Relaxed structures: amorphous SiO2/HfO2 with an oxide layer of 50% P and 50% Sc

Each slab has the added oxide between SiO2 below and HfO2 above. Learned potentials melted, quenched and relaxed it. DFT then relaxed only its middle, for up to 12 steps.

A slab (Hf24O112P4Sc4Si24), relaxed in r2SCAN:
168
Lattice="10.5 0 0 0 10.5 0 0 0 30" pbc="T T F"
O 2.996 5.014 5.29
O 5.246 6.572 5.631
O 5.366 3.873 5.691
Si 4.455 5.193 5.993
O 7.318 8.254 6.225
O 0.257 4.085 6.254
O 7.016 1.911 6.43
Si 1.819 4.564 6.357
O 10.146 8.079 6.579
Si 5.887 7.631 6.715
O 3.101 0.407 6.811
O 2.465 3.141 6.879
Si 5.922 2.995 6.951
O 1.563 6.036 7.021
O 4.772 8.794 6.968
Si 8.675 8.676 7.063
O 8.685 10.321 7.112
O 2.119 8.527 7.397
Si 8.118 1.306 7.464
Si 0.922 7.451 7.46
Si 3.418 9.474 7.544
Si 3.167 1.871 7.559
O 9.255 2.443 7.575
O 4.739 2.2 7.707
Si 10.026 3.853 7.708
O 4.248 5.209 7.651
O 6.521 4.073 8.042
O 9.201 5.213 8.108
O 6.17 6.789 8.089
O 8.483 7.932 8.489
Si 5.619 5.339 8.561
O 7.323 1.287 8.878
O 0.644 3.569 8.862
O 2.486 1.594 9.014
Si 9.276 6.598 9.007
O 0.328 7.123 8.953
O 3.622 9.763 9.147
O 0.999 10.063 9.795
Si 2.532 0.035 10
Si 1.388 2.75 9.992
O 5.297 5.371 10.123
Si 7.464 0.712 10.39
O 8.91 6.164 10.478
O 6.568 9.893 10.566
O 8.975 0.147 10.663
O 0.444 1.797 10.822
O 4.923 7.904 10.829
Si 0.023 0.218 10.983
O 2.225 3.673 10.961
O 2.987 6.103 11.1
O 7.044 2.027 11.197
Si 4.572 6.387 11.194
O 2.856 0.344 11.521
Si 6.123 8.724 11.614
O 7.313 4.685 11.84
Si 8.052 6.133 11.847
O 7.224 7.512 11.817
Si 2.22 4.976 11.964
Si 7.376 3.123 12.346
O 0.759 5.565 12.316
O 0.54 10.042 12.34
O 5.017 6.08 12.738
Si 2.119 10.046 12.859
O 5.648 9.393 12.961
O 8.718 2.765 13.057
O 9.03 6.171 13.134
O 2.867 8.67 13.053
O 6.082 2.91 13.345
O 3.018 4.58 13.313
P 10.441 5.769 13.682
Si 4.225 5.421 14.023
O 2.209 0.392 14.224
O 10.427 4.441 14.358
Hf 4.473 8.511 14.394
O 0.461 6.925 14.478
P 5.829 3.063 14.87
O 10.404 1.236 14.955
Sc 9.328 2.793 14.95
O 5.178 4.497 14.951
O 3.748 6.626 14.951
O 6.245 7.734 15.112
O 4.814 2.044 15.279
Si 1.178 0.48 15.523
O 7.116 3.08 15.691
O 8.571 8.248 15.874
O 3.9 9.121 16.073
O 0.734 9.555 16.209
P 7.136 8.056 16.329
Hf 10.488 7.632 16.513
O 9.614 5.783 16.71
O 1.949 1.081 16.836
O 9.934 3.271 16.797
Sc 3.615 7.23 17.05
Sc 4.012 1.587 17.133
O 6.583 9.281 17.06
O 1.754 7.114 17.173
O 7.031 6.859 17.311
P 9.769 4.548 17.569
O 6.021 1.142 17.841
O 4.489 3.197 18.136
Sc 6.604 2.937 18.24
O 4.543 5.805 18.189
O 9.68 0.595 18.386
O 8.487 4.366 18.42
O 10.063 8.361 18.43
Hf 0.95 10.183 18.353
O 0.444 4.754 18.526
O 4.616 8.223 18.718
O 3.74 0.471 18.757
Hf 5.716 9.937 18.859
Hf 6.196 6.716 19.15
O 6.272 4.539 19.617
O 7.158 8.697 19.656
O 1.934 8.999 19.655
Hf 4.155 4.53 19.767
O 1.213 1.091 19.874
O 7.777 2.349 19.889
O 2.432 3.384 20.082
O 2.585 6.092 20.133
Hf 9.581 1.296 20.162
O 7.896 6.343 20.222
Hf 9.07 8.073 20.172
Hf 3.193 1.437 20.402
Hf 1.077 4.855 20.381
Hf 3.404 8.041 20.392
Hf 8.118 4.341 20.478
O 4.72 2.758 20.85
O 10.055 3.271 20.805
O 4.949 6.484 20.819
O 4.641 9.878 20.814
O 9.777 9.878 20.847
O 10.291 6.394 20.861
O 3.51 1.178 22.476
O 8.761 1.178 22.465
O 3.511 4.656 22.474
O 8.762 4.655 22.466
O 3.523 8.166 22.471
O 8.774 8.166 22.461
O 0.791 1.169 22.671
O 6.039 1.168 22.67
O 0.791 4.662 22.672
O 6.04 4.662 22.67
O 0.802 8.165 22.662
O 6.05 8.166 22.658
Hf 10.187 6.413 22.948
Hf 10.187 9.915 22.946
Hf 4.923 2.916 22.962
Hf 10.175 2.914 22.955
Hf 4.935 6.414 22.952
Hf 4.934 9.916 22.954
Hf 7.524 8.165 24.046
Hf 2.265 1.166 24.062
Hf 7.518 1.167 24.054
Hf 2.266 4.661 24.061
Hf 7.518 4.661 24.054
Hf 2.272 8.164 24.055
O 3.561 2.917 24.443
O 8.811 2.916 24.434
O 3.569 6.414 24.425
O 8.819 6.413 24.417
O 3.568 9.917 24.426
O 8.82 9.918 24.415
O 1.117 2.914 24.484
O 6.37 2.916 24.483
O 1.128 6.418 24.479
O 6.379 6.419 24.475
O 1.127 9.911 24.478
O 6.38 9.913 24.476

A slab (Hf24O112P4Sc4Si24), relaxed in r2SCAN:
168
Lattice="10.5 0 0 0 10.5 0 0 0 30" pbc="T T F"
O 10.183 8.895 5.414
O 0.717 1.18 5.637
O 9.416 6.224 5.685
O 10.373 3.712 5.763
O 7.665 4.291 6.035
O 4.187 0.811 6.132
Si 0.645 10.102 6.109
O 5.076 3.48 6.177
Si 9.2 7.764 6.18
O 7.568 8.087 6.234
O 2.51 2.918 6.314
Si 9.216 4.729 6.339
O 2.205 9.547 6.265
Si 0.905 2.618 6.44
O 4.89 8.663 6.587
Si 3.995 2.358 6.706
O 5.842 6.102 6.745
Si 6.223 4.49 6.783
Si 3.746 9.859 6.806
Si 6.169 7.696 7.043
O 10.27 10.38 7.443
O 9.73 7.758 7.715
O 9.373 4.705 7.969
O 0.59 2.769 8.06
O 4.166 2.169 8.326
O 6.368 3.982 8.311
O 3.679 10.112 8.426
Si 9.988 9.17 8.456
O 6.127 0.39 8.608
O 6.428 7.874 8.666
Si 10.389 3.931 8.982
Si 4.596 0.791 9.089
O 0.977 9.071 9.077
O 8.571 9.499 9.134
O 0.828 5.165 9.333
O 8.399 1.513 9.437
Si 7.502 0.169 9.452
Si 6.295 4.434 9.844
O 7.145 5.782 10.032
Si 6.695 7.312 10.193
O 9.718 3.456 10.37
O 4.823 4.641 10.42
O 2.142 6.968 10.471
Si 1.558 8.463 10.486
O 4.615 1.062 10.666
Si 8.438 2.531 10.672
O 7.031 3.307 10.734
Si 1.363 5.562 10.794
O 7.11 10.415 10.999
O 2.349 4.319 11.068
O 7.909 7.962 11.077
O 2.665 9.471 11.109
O 5.415 7.492 11.195
O 0.341 8.379 11.575
Si 3.817 4.423 11.676
O 0.268 5.628 11.964
Si 7.688 9.284 12.011
Si 4.705 1.544 12.22
O 8.671 2.026 12.19
O 4.122 3.011 12.384
Si 3.015 9.628 12.686
O 9.085 9.751 12.694
O 3.816 5.527 12.82
Si 5.412 7.771 12.832
O 6.156 1.647 12.911
O 3.78 0.493 13.025
Si 0.006 9.017 13.004
O 6.498 9 13.058
Sc 9.77 4.515 13.2
O 3.921 8.383 13.194
Si 7.564 2.25 13.388
O 1.491 9.779 13.398
O 7.745 3.833 13.73
O 6.019 6.586 13.746
O 0.375 3.057 13.88
O 10.325 8.427 14.495
O 8.021 1.239 14.598
Sc 3.862 5.016 14.71
O 9.341 5.716 14.729
O 2.629 3.452 14.88
P 1.254 2.865 15.13
Hf 7.226 5.609 15.056
O 1.29 1.373 15.498
O 5.553 4.566 15.583
Sc 1.057 9.906 15.595
O 3.723 6.609 15.913
P 7.679 1.285 16.133
O 7.745 7.206 16.116
O 2.654 8.861 16.103
O 1.266 6.703 16.21
Hf 9.695 7.198 16.165
O 6.373 2.015 16.332
O 0.603 3.678 16.27
P 2.585 7.367 16.546
O 7.506 10.33 16.617
O 8.87 2.014 16.756
O 7.758 4.451 16.799
O 10.385 9.03 17.003
Hf 5.928 3.773 17.442
O 3.896 3.232 17.47
Hf 9.538 3.892 17.473
O 9.659 5.943 17.953
O 2.774 7.466 18.101
O 5.279 0.214 18.543
O 1.689 2.417 18.503
O 5.482 5.342 18.492
Hf 7.14 9.685 18.54
P 2.875 3.388 18.59
O 8.902 0.33 18.697
O 2.316 4.792 18.707
O 1.923 10.111 18.761
O 5.726 8.234 18.882
Hf 3.793 9.235 18.99
Hf 10.461 9.483 18.969
O 6.738 2.642 19.202
O 8.561 8.339 19.188
O 9.497 3.272 19.322
O 3.631 2.772 19.87
Hf 9.213 6.528 19.922
O 0.477 7.829 19.907
Hf 2.094 6.422 20.02
Hf 5.438 6.533 20.007
Sc 1.996 1.209 20.083
Hf 5.357 1.524 20.073
Hf 8.751 1.671 20.091
O 3.624 7.918 20.375
O 7.087 0.297 20.492
O 0.099 0.495 20.516
O 7.341 5.848 20.497
O 3.743 0.18 20.558
O 0.316 5.449 20.592
O 3.793 5.459 20.648
O 1.987 1.464 22.199
O 5.486 1.461 22.199
O 8.993 1.466 22.2
O 1.985 6.713 22.197
O 5.49 6.71 22.195
O 8.997 6.715 22.198
O 1.983 4.186 22.395
O 5.486 4.183 22.392
O 8.987 4.186 22.392
O 1.988 9.436 22.398
O 5.487 9.433 22.392
O 8.989 9.436 22.397
Hf 3.736 0.049 22.684
Hf 7.236 0.048 22.684
Hf 0.238 0.051 22.685
Hf 0.236 5.303 22.681
Hf 3.734 5.298 22.677
Hf 7.235 5.298 22.68
Hf 1.983 2.713 23.784
Hf 5.484 2.712 23.784
Hf 8.986 2.715 23.784
Hf 1.987 7.962 23.784
Hf 5.487 7.96 23.782
Hf 8.99 7.964 23.786
O 0.237 1.421 24.157
O 3.735 1.416 24.157
O 7.232 1.417 24.155
O 0.233 3.863 24.21
O 3.735 3.858 24.205
O 7.235 3.859 24.206
O 0.237 6.669 24.158
O 3.738 6.664 24.151
O 7.237 6.666 24.151
O 0.239 9.112 24.214
O 3.739 9.106 24.209
O 7.235 9.108 24.21

A slab (Hf24O112P4Sc4Si24), relaxed in r2SCAN:
168
Lattice="10.5 0 0 0 10.5 0 0 0 29" pbc="T T F"
O 1.71 0.561 5.014
O 2.025 3.406 5.141
O 2.77 6.049 5.404
O 9.518 6.581 5.394
O 8.828 3.955 5.452
O 4.935 7.755 5.517
O 2.35 8.626 5.521
O 10.242 9.147 5.487
Si 1.447 2 5.735
O 10.325 1.927 5.857
Si 1.227 9.735 5.857
O 7.623 1.511 5.962
Si 3.375 7.465 5.972
Si 2.111 4.739 6.117
O 7.717 8.217 6.068
Si 8.882 2.516 6.229
Si 9.522 5.212 6.236
Si 9.323 7.994 6.176
Si 6.15 8.318 6.488
O 0.576 4.932 6.616
O 5.924 9.937 6.58
Si 6.875 0.625 7.128
O 2.175 1.933 7.192
O 3.033 4.495 7.413
O 1.116 10.161 7.447
O 8.635 5.38 7.604
O 3.365 7.484 7.597
O 9.944 7.774 7.682
O 8.842 2.826 7.827
O 5.944 7.46 7.868
O 8.086 10.448 7.973
O 5.98 1.523 8.121
Si 1.67 0.915 8.344
Si 8.258 4.146 8.579
Si 4.543 7.228 8.687
O 0.415 1.86 8.846
O 6.67 3.954 8.802
Si 3.187 4.445 8.995
Si 5.703 2.695 9.219
O 4.187 3.212 9.289
Si 10.16 7.927 9.326
O 4.067 5.819 9.404
O 1.687 4.218 9.589
Si 8.242 10.343 9.581
O 2.534 0.666 9.657
Si 0.375 3.172 9.837
O 9.445 4.012 9.792
O 9.296 9.189 9.834
O 1.18 8.336 9.859
O 4.606 8.284 9.913
O 8.559 1.242 10.373
O 9.724 6.72 10.36
O 6.828 10.14 10.425
O 6.083 2.208 10.701
Si 1.982 1.236 11.146
Si 7.128 1.09 11.23
O 0.832 2.401 11.197
Si 1.375 8.807 11.428
Si 4.402 8.246 11.466
O 1.274 10.378 11.72
O 3.294 1.815 11.819
O 2.929 8.42 11.918
Si 9.743 6.804 12.04
O 0.352 7.981 12.341
O 5.671 8.095 12.331
O 8.249 7.4 12.431
O 7.244 1.046 12.786
O 10.095 5.538 12.941
Si 6.922 7.559 13.284
Hf 3.473 2.651 13.621
O 5.007 4.092 13.607
O 2.01 3.833 13.695
O 3.903 6.392 13.721
O 6.426 6.081 13.786
O 9.969 2.662 13.994
O 3.102 0.671 14.112
Sc 8.595 1.327 14.209
P 5.044 5.476 14.2
Hf 0.21 4.324 14.511
O 6.924 8.621 14.488
O 9.006 9.93 14.92
O 2.933 8.842 15.092
P 3.093 10.379 15.43
O 7.609 2.265 15.573
Hf 3.05 6.953 15.61
P 8.087 8.909 15.579
O 3.752 2.892 15.659
O 4.867 5.613 15.742
O 9.014 4.582 15.897
O 1.444 5.944 15.86
O 8.679 7.558 15.878
O 4.43 0.087 16.123
O 1.83 0.278 16.198
O 1.281 3.284 16.349
Si 8.172 3.354 16.601
P 2.726 3.11 16.727
O 7.397 9.568 16.778
O 6.996 4.072 17.544
Sc 8.69 6.176 17.512
O 9.14 2.425 17.638
O 3.158 4.357 17.597
O 3.467 6.922 17.601
O 2.951 1.964 17.796
O 6.706 6.751 17.806
O 10.474 7.254 17.891
Hf 5.171 5.576 18.023
O 10.195 10.09 17.988
Hf 8.363 0.413 18.125
O 6.584 1.36 18.078
Hf 1.284 5.648 18.139
O 3.166 9.637 18.109
Sc 4.897 0.233 18.16
O 10.016 4.822 18.233
Hf 1.538 0.198 18.299
Hf 6.702 2.864 19.444
O 5.011 4.045 19.36
Hf 3.308 8.14 19.432
O 5.185 9.175 19.359
O 8.228 9.38 19.416
Hf 9.922 3.219 19.495
O 1.451 4.039 19.523
Sc 6.769 7.946 19.498
Hf 10.043 8.388 19.463
Hf 3.184 3.017 19.588
O 1.424 9.204 19.727
O 1.508 1.511 19.849
O 4.904 6.631 19.793
O 1.751 6.652 19.807
O 8.584 6.87 19.781
O 4.759 1.531 19.871
O 8.532 1.489 19.892
O 8.242 4.035 19.941
O 3.208 2.612 21.538
O 6.708 2.619 21.544
O 10.201 2.616 21.533
O 3.216 7.861 21.534
O 6.723 7.867 21.538
O 10.207 7.862 21.529
O 3.215 0.085 21.726
O 6.713 0.089 21.733
O 10.209 0.088 21.723
O 3.213 5.333 21.734
O 6.712 5.34 21.741
O 10.211 5.334 21.73
Hf 1.46 1.201 22.012
Hf 4.963 1.204 22.024
Hf 8.461 1.208 22.018
Hf 1.462 6.447 22.016
Hf 4.963 6.452 22.023
Hf 8.465 6.455 22.02
Hf 3.208 3.862 23.126
Hf 6.71 3.869 23.13
Hf 10.208 3.863 23.122
Hf 3.214 9.114 23.116
Hf 6.718 9.117 23.122
Hf 10.213 9.116 23.112
O 1.453 2.567 23.487
O 4.956 2.57 23.5
O 8.461 2.574 23.496
O 1.46 5.01 23.55
O 1.462 7.819 23.482
O 4.968 7.82 23.493
O 8.472 7.823 23.495
O 1.464 10.261 23.537
O 4.963 10.261 23.546
O 8.466 10.267 23.544
O 4.957 5.013 23.554
O 8.462 5.017 23.551

A slab (Hf24O112P4Sc4Si24), relaxed in r2SCAN:
168
Lattice="10.5 0 0 0 10.5 0 0 0 30" pbc="T T F"
O 8.546 9.016 5.341
O 9.991 1.163 5.538
O 8.214 6.169 5.571
O 1.482 3.083 5.966
O 9.409 3.753 5.983
Si 7.879 7.685 6.104
Si 9.007 10.452 6.092
O 6.736 4.058 6.167
O 2.165 5.665 6.25
O 7.59 0.715 6.309
Si 10.462 2.546 6.327
O 6.249 7.796 6.26
Si 8.198 4.75 6.413
O 4.088 3.887 6.587
O 3.49 7.952 6.553
Si 2.477 4.132 6.734
O 5.176 10.099 6.776
Si 4.969 8.501 6.997
Si 2.273 7.023 7.148
Si 5.566 3.624 7.215
O 0.841 7.789 7.197
Si 6.334 0.602 7.327
O 9.816 9.944 7.417
O 5.664 2.043 7.528
O 8.616 7.689 7.542
O 10.492 2.224 7.909
Si 10.016 8.405 7.918
O 8.33 4.993 8.03
O 2.137 4.033 8.319
O 5.89 4.426 8.614
O 4.992 8.235 8.586
O 6.987 0.029 8.693
O 2.608 6.528 8.673
Si 0.973 3.036 8.957
Si 7.31 4.896 9.294
O 10.252 8.229 9.531
O 8.659 1.803 9.791
O 2.015 2.201 9.882
O 10.423 3.792 9.912
O 7.006 6.346 9.894
Si 7.729 0.516 10.058
O 3.682 4.578 10.187
Si 3.016 6.083 10.185
Si 4.85 8.539 10.166
O 4.313 10.028 10.533
O 4.501 2.145 10.588
Si 3.221 3.07 10.608
O 7.886 4.083 10.555
Si 9.147 3.079 10.663
O 3.959 7.292 10.712
O 8.709 9.921 10.654
O 6.27 8.512 10.941
Si 9.572 8.627 10.96
O 6.615 0.846 11.15
Si 5.015 0.793 11.324
Si 7.049 7.14 11.291
O 1.922 5.861 11.408
O 8.611 7.489 11.612
O 9.638 2.715 12.138
O 2.522 3.303 12.086
O 0.207 9.045 12.061
O 6.215 6.389 12.447
Si 2.341 4.897 12.686
O 4.704 0.888 12.878
Sc 0.748 2.616 13.148
O 3.821 5.297 13.19
O 0.96 0.578 13.371
Si 4.978 6.403 13.517
P 0.544 9.614 13.492
O 4.214 7.829 13.581
O 1.185 4.481 13.702
O 1.711 8.698 13.916
O 9.869 9.453 14.432
Hf 5.312 0.63 14.736
Si 3.194 8.522 14.666
O 6.56 2.365 14.776
O 5.677 6.035 14.913
O 6.863 9.99 14.868
O 3.721 9.983 14.971
O 7.997 4.295 15.639
P 7.398 2.911 15.904
O 3.04 7.606 15.962
Hf 8.38 9.446 15.975
O 8.063 7.527 16.065
O 8.585 1.879 16.152
Hf 6.966 5.976 16.324
O 4.55 1.407 16.563
O 10.077 0.068 17.227
O 6.584 3.036 17.184
O 0.197 2.726 17.363
O 1.056 5.141 17.377
Si 9.529 1.564 17.506
O 4.806 9.593 17.53
O 7.536 9.986 17.643
O 5.621 6.351 17.695
Sc 3.862 7.442 17.722
P 4.399 0.547 17.796
P 0.998 3.82 18.154
O 3.009 0.586 18.445
O 2.317 3.285 18.655
O 10.046 7.836 18.728
O 8.601 1.78 18.83
O 2.079 8.214 18.944
Sc 0.525 9.57 18.905
O 5.392 1.027 18.953
O 3.064 5.996 18.952
Hf 0.902 6.418 19.131
Hf 6.601 2.901 19.228
O 7.67 4.614 19.16
O 7.398 7.734 19.213
Hf 6.429 9.463 19.163
O 0.152 4.326 19.366
O 4.851 8.226 19.584
O 0.596 1.041 19.692
O 5.076 3.986 19.774
Sc 6.104 6.132 19.763
Hf 2.398 1.172 20.317
Hf 3.368 4.664 20.546
Hf 8.805 7.898 20.608
O 9.868 9.636 20.61
O 9.99 6.272 20.7
Hf 3.274 7.849 20.704
Hf 9.184 1.148 20.792
Hf 8.996 4.487 20.758
O 7.305 9.898 20.922
O 7.421 2.624 21.035
O 4.575 6.213 21.107
O 1.948 6.291 21.084
O 2.356 9.779 21.07
O 2.394 2.922 21.186
O 7.496 6.21 21.225
O 9.963 2.823 21.31
O 3.301 1.033 22.771
O 8.554 1.035 22.78
O 3.3 4.537 22.773
O 8.55 4.538 22.78
O 3.302 8.036 22.771
O 8.553 8.034 22.779
O 0.774 1.04 22.971
O 6.026 1.042 22.971
O 0.772 4.54 22.968
O 6.025 4.541 22.971
O 0.775 8.039 22.97
O 6.027 8.041 22.973
Hf 1.888 2.791 23.256
Hf 7.14 2.791 23.263
Hf 1.889 6.29 23.256
Hf 7.141 6.291 23.265
Hf 1.89 9.79 23.256
Hf 7.141 9.791 23.264
Hf 4.553 1.039 24.356
Hf 9.806 1.039 24.363
Hf 4.553 4.54 24.357
Hf 9.806 4.539 24.362
Hf 4.553 8.04 24.358
Hf 9.805 8.039 24.362
O 3.258 2.788 24.727
O 8.51 2.791 24.736
O 3.26 6.291 24.728
O 8.511 6.291 24.738
O 3.26 9.787 24.729
O 8.512 9.787 24.737
O 0.451 2.791 24.784
O 5.699 2.79 24.784
O 0.453 6.289 24.783
O 5.7 6.289 24.785
O 0.452 9.791 24.783
O 5.7 9.792 24.784

A slab (Hf24O112P4Sc4Si24), relaxed in r2SCAN:
168
Lattice="10.5 0 0 0 10.5 0 0 0 30" pbc="T T F"
O 1.194 2.421 5.334
O 9.444 0.815 5.694
O 1.853 4.984 5.717
O 3.773 2.955 5.759
O 1.628 7.661 5.812
O 3.962 6.274 6.038
O 5.391 8.342 5.968
O 7.312 9.922 5.993
O 5.031 0.62 6.108
Si 2.246 3.444 6.052
O 1.341 10.381 6.113
Si 0.433 1.247 6.156
O 9.752 8.802 6.282
Si 2.404 6.354 6.407
O 6.418 5.698 6.539
Si 8.786 10.09 6.545
Si 0.856 8.887 6.55
Si 5.823 9.786 6.582
Si 4.861 2.137 6.666
O 6.269 3.005 6.678
Si 5.295 6.881 6.681
Si 6.443 4.4 7.531
O 0.125 1.775 7.659
O 2.088 3.343 7.651
O 2.34 6.485 8.036
O 1.108 8.76 8.148
O 4.353 1.982 8.217
O 5.719 9.681 8.21
O 8.699 10.322 8.161
O 5.27 7.155 8.283
O 5.158 4.375 8.527
Si 0.986 2.712 8.639
O 7.704 4.504 8.562
Si 1.553 7.498 9.049
Si 5.941 8.342 9.139
Si 4.449 3.16 9.331
O 0.121 3.906 9.286
O 7.57 8.203 9.285
O 0.306 6.621 9.559
Si 8.4 9.59 9.563
O 1.574 1.719 9.754
O 3.101 3.847 9.902
Si 7.711 4.607 10.197
Si 0.074 5.196 10.268
O 2.363 8.081 10.321
O 9.773 9.403 10.405
O 5.254 8.319 10.583
O 7.409 10.429 10.563
O 5.191 2.558 10.662
O 6.363 5.377 10.743
O 9.045 5.305 10.778
O 7.69 3.121 10.862
Si 1.737 1.372 11.313
O 2.697 0.067 11.396
Si 2.631 4.143 11.423
O 1.238 4.981 11.393
Si 2.383 8.989 11.673
Si 6.406 2.69 11.752
O 0.281 0.938 11.884
Si 10.166 9.933 11.904
O 3.836 5.024 12.048
O 2.341 2.675 12.092
Si 5.449 5.278 12.111
Si 5.178 8.208 12.198
Si 7.288 10.386 12.193
O 0.896 8.958 12.386
O 6.734 1.358 12.596
O 3.619 8.464 12.584
O 6.034 3.908 12.806
O 5.619 6.747 12.774
O 6.214 9.315 12.764
O 8.774 9.986 12.75
O 10.085 1.24 14.948
O 4.218 6.07 15.421
O 7.965 2.566 15.561
O 10.242 3.67 15.736
P 9.456 2.374 15.754
O 2.036 4.87 16.201
P 3.487 5.146 16.387
Sc 0.547 0.294 16.49
O 4.311 3.803 16.465
O 6.861 5.394 16.483
O 1.974 9.301 16.527
Sc 6.447 3.34 16.621
O 5.866 8.721 16.588
O 5.486 1.582 16.907
O 1.861 1.933 16.88
Hf 5.556 6.846 16.873
O 9.614 9.526 17.079
O 9.717 1.815 17.251
O 8.944 7.159 17.467
Hf 0.842 3.73 17.581
O 3.762 0.023 17.72
Hf 3.667 2.149 17.681
O 3.785 5.922 17.74
Hf 5.923 10.28 17.819
P 2.552 9.539 17.907
P 9.145 8.534 18.127
O 9.418 4.115 18.308
Hf 8.038 5.546 18.286
O 6.816 3.571 18.621
O 2.718 3.705 18.637
O 7.743 8.978 18.65
O 3.074 8.384 18.717
O 1.47 10.329 18.711
O 7.293 0.918 18.794
O 6.231 6.52 18.751
O 0.975 5.471 18.883
Hf 8.969 2.033 19.258
O 10.087 8.462 19.332
O 0.56 2.681 19.455
O 4.205 1.968 19.687
Hf 2.888 5.606 19.689
O 5.401 9.72 19.682
O 8.71 5.992 20.073
O 9.273 0.306 20.39
O 4.481 4.565 20.372
Hf 10.184 4.706 20.371
Sc 2.328 2.631 20.52
Hf 5.881 2.947 20.456
Hf 7.32 9.934 20.51
O 4.092 7.08 20.602
Hf 0.553 9.819 20.622
O 8.862 3.27 20.694
Sc 3.773 8.971 20.748
Hf 5.947 6.284 20.766
O 1.742 4.556 21.145
O 1.808 0.821 21.192
O 6.741 1.206 21.244
O 6.892 8.05 21.233
O 1.815 8.37 21.162
O 6.775 4.551 21.274
O 0.283 2.787 22.85
O 0.282 6.289 22.849
O 0.282 9.789 22.848
O 5.532 9.786 22.849
O 5.533 2.785 22.852
O 5.532 6.288 22.85
O 2.811 2.78 23.046
O 8.06 2.781 23.047
O 2.81 6.278 23.046
O 8.061 6.279 23.048
O 2.81 9.78 23.046
O 8.06 9.78 23.045
Hf 1.697 1.03 23.335
Hf 6.947 1.029 23.334
Hf 1.698 4.53 23.334
Hf 6.948 4.531 23.335
Hf 1.698 8.03 23.332
Hf 6.948 8.03 23.334
Hf 4.283 2.779 24.436
Hf 9.534 2.78 24.436
Hf 4.283 6.279 24.435
Hf 9.534 6.28 24.434
Hf 4.284 9.778 24.434
Hf 9.534 9.78 24.435
O 0.329 1.035 24.808
O 5.579 1.031 24.806
O 0.329 4.535 24.804
O 5.578 4.534 24.807
O 0.329 8.035 24.805
O 5.579 8.034 24.807
O 3.138 1.029 24.86
O 8.389 1.03 24.859
O 3.137 4.528 24.86
O 8.388 4.53 24.863
O 3.138 8.028 24.858
O 8.389 8.03 24.86
